Relaxed structures: P63/mmc Zn(0001) on Pbcn MgTe2O5(010)

14 cells of Zn(0001) on 2 of MgTe2O5(010), with [5-4-10] along [100]; the film is strained by +3.8% and −1.4% in the plane and −2.9% along its normal. The learned potential PET-MAD placed the film on the substrate, for up to three pairs of terminations. DFT then relaxed up to 6 Å on each side of the interface, with the rest of the substrate held and the rest of the film rigid, and the same atoms of each slab alone.

The interface (Mg16O80Te32Zn70), relaxed in r2SCAN+rVV10:
198
Lattice="0 7.2171 0 -11.8787 0 0 0 0 44.8" pbc="T T F"
O -11.806 1.145 6.561
O -5.866 1.145 6.561
O -10.397 3.613 6.612
O -4.457 3.613 6.612
O -8.987 6.09 6.566
O -3.048 6.09 6.566
Mg -7.425 0.007 6.917
Mg -1.486 0.007 6.917
Te -11.842 2.694 7.579
Te -5.902 2.694 7.579
Te -8.953 4.534 7.572
Te -3.013 4.534 7.572
O -7.969 1.411 8.185
O -2.03 1.411 8.185
O -6.882 5.818 8.181
O -0.942 5.818 8.181
O -10.826 2.221 9.111
O -4.887 2.221 9.111
O -9.966 4.995 9.111
O -4.027 4.995 9.111
Te -8.934 0.961 9.727
Te -2.995 0.961 9.727
Te -11.852 6.255 9.724
Te -5.912 6.255 9.724
O -7.421 0.005 10.653
O -1.482 0.005 10.653
O -8.643 2.546 10.665
O -2.704 2.546 10.665
Mg -10.395 3.606 10.719
Mg -4.455 3.606 10.719
O -6.207 4.669 10.661
O -0.268 4.669 10.661
O -10.394 0 12.005
O -4.455 0 12.005
Mg -7.424 3.609 11.952
Mg -1.485 3.609 11.952
O -11.584 2.534 12.052
O -5.644 2.534 12.052
O -9.204 4.683 12.052
O -3.265 4.683 12.052
Te -11.844 0.96 12.994
Te -5.905 0.96 12.994
Te -8.944 6.257 12.994
Te -3.004 6.257 12.994
O -7.819 2.232 13.519
O -1.88 2.232 13.519
O -7.029 4.985 13.519
O -1.09 4.985 13.519
O -10.789 1.376 14.482
O -4.85 1.376 14.482
O -9.999 5.841 14.482
O -4.059 5.841 14.482
Te -8.874 2.648 15.007
Te -2.935 2.648 15.007
Te -5.974 4.569 15.007
Te -0.035 4.569 15.007
O -8.614 1.075 15.949
O -2.674 1.075 15.949
O -6.235 6.142 15.949
O -0.295 6.142 15.949
Mg -10.394 0 16.049
Mg -4.455 0 16.049
O -7.424 3.609 15.996
O -1.485 3.609 15.996
Mg -7.424 0 17.245
Mg -1.485 0 17.245
O -11.584 1.075 17.345
O -5.644 1.075 17.345
O -10.394 3.609 17.298
O -4.455 3.609 17.298
O -9.204 6.142 17.345
O -3.265 6.142 17.345
Te -11.844 2.648 18.288
Te -5.905 2.648 18.288
Te -8.944 4.569 18.288
Te -3.004 4.569 18.288
O -7.819 1.376 18.813
O -1.88 1.376 18.813
O -7.029 5.841 18.813
O -1.09 5.841 18.813
O -10.789 2.232 19.775
O -4.85 2.232 19.775
O -9.999 4.985 19.775
O -4.059 4.985 19.775
Te -8.874 0.96 20.3
Te -2.935 0.96 20.3
Te -5.974 6.257 20.3
Te -0.035 6.257 20.3
O -8.614 2.534 21.243
O -2.674 2.534 21.243
O -6.235 4.683 21.243
O -0.295 4.683 21.243
O -7.424 0 21.29
O -1.485 0 21.29
Mg -10.394 3.609 21.343
Mg -4.455 3.609 21.343
O -5.648 2.526 22.636
Mg -7.41 3.606 22.554
Mg -1.497 3.611 22.555
O -3.26 4.693 22.638
O -10.392 0 22.651
O -4.452 0.003 22.658
O -11.596 2.538 22.654
O -9.188 4.68 22.653
Te -5.926 0.971 23.609
Te -0.022 0.95 23.573
Te -2.981 6.25 23.608
Te -8.879 6.267 23.571
O -7.85 2.246 24.125
O -1.971 2.238 24.091
O -6.934 4.979 24.092
O -1.053 4.971 24.124
O -10.941 1.375 25.118
O -4.924 1.432 25.128
O -9.836 5.84 25.118
O -3.984 5.794 25.127
Te -8.933 2.728 25.586
Te -11.843 4.488 25.58
Te -2.9 2.627 25.682
Te -6.004 4.594 25.683
Mg -4.455 0.004 26.493
O -2.656 0.948 26.47
O -1.335 3.462 26.548
O -6.253 6.275 26.47
Mg -10.387 7.216 26.491
O -8.727 1.166 26.58
O -7.561 3.752 26.551
O -0.168 6.048 26.578
Zn -1.968 0.611 28.587
Zn -6.95 6.597 28.574
Zn -8.682 1.466 28.785
Zn -0.242 5.753 28.772
Zn -1.078 3.165 28.86
Zn -7.833 4.047 28.892
Zn -6.17 1.961 29.15
Zn -10.396 3.611 29.065
Zn -2.744 5.236 29.132
Zn -11.322 1.065 29.193
Zn -3.598 2.618 29.202
Zn -5.309 4.577 29.191
Zn -9.468 6.151 29.202
Zn -4.457 7.209 29.323
Zn -10.118 2.054 31.401
Zn -11.825 4.119 31.44
Zn -9.267 4.619 31.435
Zn -10.997 6.684 31.409
Zn -5.915 0.495 31.501
Zn -3.302 1.031 31.471
Zn -0.788 1.542 31.493
Zn -7.586 2.548 31.463
Zn -5.052 3.073 31.475
Zn -2.467 3.614 31.477
Zn -6.752 5.147 31.463
Zn -4.179 5.653 31.479
Zn -1.63 6.185 31.483
Zn -8.429 7.207 31.47
Zn -1.911 0.494 33.712
Zn -11.244 1.009 33.712
Zn -8.699 1.525 33.712
Zn -6.153 2.041 33.712
Zn -3.608 2.556 33.712
Zn -1.062 3.071 33.712
Zn -10.396 3.587 33.712
Zn -7.85 4.103 33.712
Zn -5.305 4.618 33.712
Zn -2.76 5.133 33.712
Zn -0.214 5.649 33.712
Zn -9.547 6.165 33.712
Zn -7.002 6.68 33.712
Zn -4.457 7.196 33.712
Zn -5.868 0.468 35.962
Zn -3.322 0.984 35.962
Zn -0.777 1.499 35.962
Zn -10.11 2.015 35.962
Zn -7.565 2.53 35.962
Zn -5.019 3.046 35.962
Zn -2.474 3.561 35.962
Zn -11.807 4.077 35.962
Zn -9.262 4.592 35.962
Zn -6.716 5.108 35.962
Zn -4.171 5.623 35.962
Zn -1.625 6.139 35.962
Zn -10.959 6.654 35.962
Zn -8.413 7.17 35.962
Zn -1.907 0.488 38.301
Zn -11.241 1.003 38.301
Zn -8.695 1.519 38.301
Zn -6.15 2.034 38.301
Zn -3.604 2.55 38.301
Zn -1.059 3.065 38.301
Zn -10.392 3.581 38.301
Zn -7.847 4.096 38.301
Zn -5.301 4.612 38.301
Zn -2.756 5.127 38.301
Zn -0.21 5.643 38.301
Zn -9.544 6.158 38.301
Zn -6.998 6.674 38.301
Zn -4.453 7.189 38.301

The strained slab of P63/mmc Zn(0001) alone (Zn70), relaxed in r2SCAN+rVV10:
70
Lattice="0 7.2171 0 -11.8787 0 0 0 0 22.4" pbc="T T F"
Zn -4.466 0.028 6.587
Zn -1.921 0.543 6.587
Zn -11.254 1.059 6.587
Zn -8.709 1.574 6.587
Zn -6.163 2.09 6.587
Zn -3.618 2.605 6.587
Zn -1.072 3.121 6.587
Zn -10.406 3.636 6.587
Zn -7.86 4.152 6.587
Zn -5.315 4.667 6.587
Zn -2.769 5.183 6.587
Zn -0.224 5.698 6.587
Zn -9.557 6.214 6.587
Zn -7.012 6.729 6.587
Zn -8.442 0.028 8.967
Zn -5.896 0.544 8.967
Zn -3.351 1.059 8.967
Zn -0.805 1.575 8.967
Zn -10.139 2.09 8.967
Zn -7.593 2.606 8.967
Zn -5.048 3.121 8.967
Zn -2.502 3.637 8.967
Zn -11.835 4.152 8.967
Zn -9.29 4.668 8.967
Zn -6.745 5.183 8.967
Zn -4.199 5.699 8.967
Zn -1.654 6.215 8.967
Zn -10.987 6.73 8.967
Zn -4.473 0.033 11.198
Zn -1.927 0.548 11.198
Zn -11.261 1.064 11.198
Zn -8.715 1.579 11.198
Zn -6.17 2.095 11.198
Zn -3.624 2.61 11.198
Zn -1.079 3.126 11.198
Zn -10.412 3.641 11.198
Zn -7.867 4.157 11.198
Zn -5.321 4.672 11.198
Zn -2.776 5.188 11.198
Zn -0.23 5.703 11.198
Zn -9.563 6.219 11.198
Zn -7.018 6.734 11.198
Zn -8.429 0.007 13.449
Zn -5.884 0.522 13.449
Zn -3.338 1.038 13.449
Zn -0.793 1.553 13.449
Zn -10.126 2.069 13.449
Zn -7.581 2.584 13.449
Zn -5.035 3.1 13.449
Zn -2.49 3.615 13.449
Zn -11.823 4.131 13.449
Zn -9.278 4.646 13.449
Zn -6.732 5.162 13.449
Zn -4.187 5.677 13.449
Zn -1.642 6.193 13.449
Zn -10.975 6.708 13.449
Zn -4.469 0.026 15.787
Zn -1.924 0.542 15.787
Zn -11.257 1.057 15.787
Zn -8.711 1.573 15.787
Zn -6.166 2.088 15.787
Zn -3.62 2.604 15.787
Zn -1.075 3.119 15.787
Zn -10.408 3.635 15.787
Zn -7.863 4.151 15.787
Zn -5.317 4.666 15.787
Zn -2.772 5.182 15.787
Zn -0.227 5.697 15.787
Zn -9.56 6.213 15.787
Zn -7.015 6.728 15.787
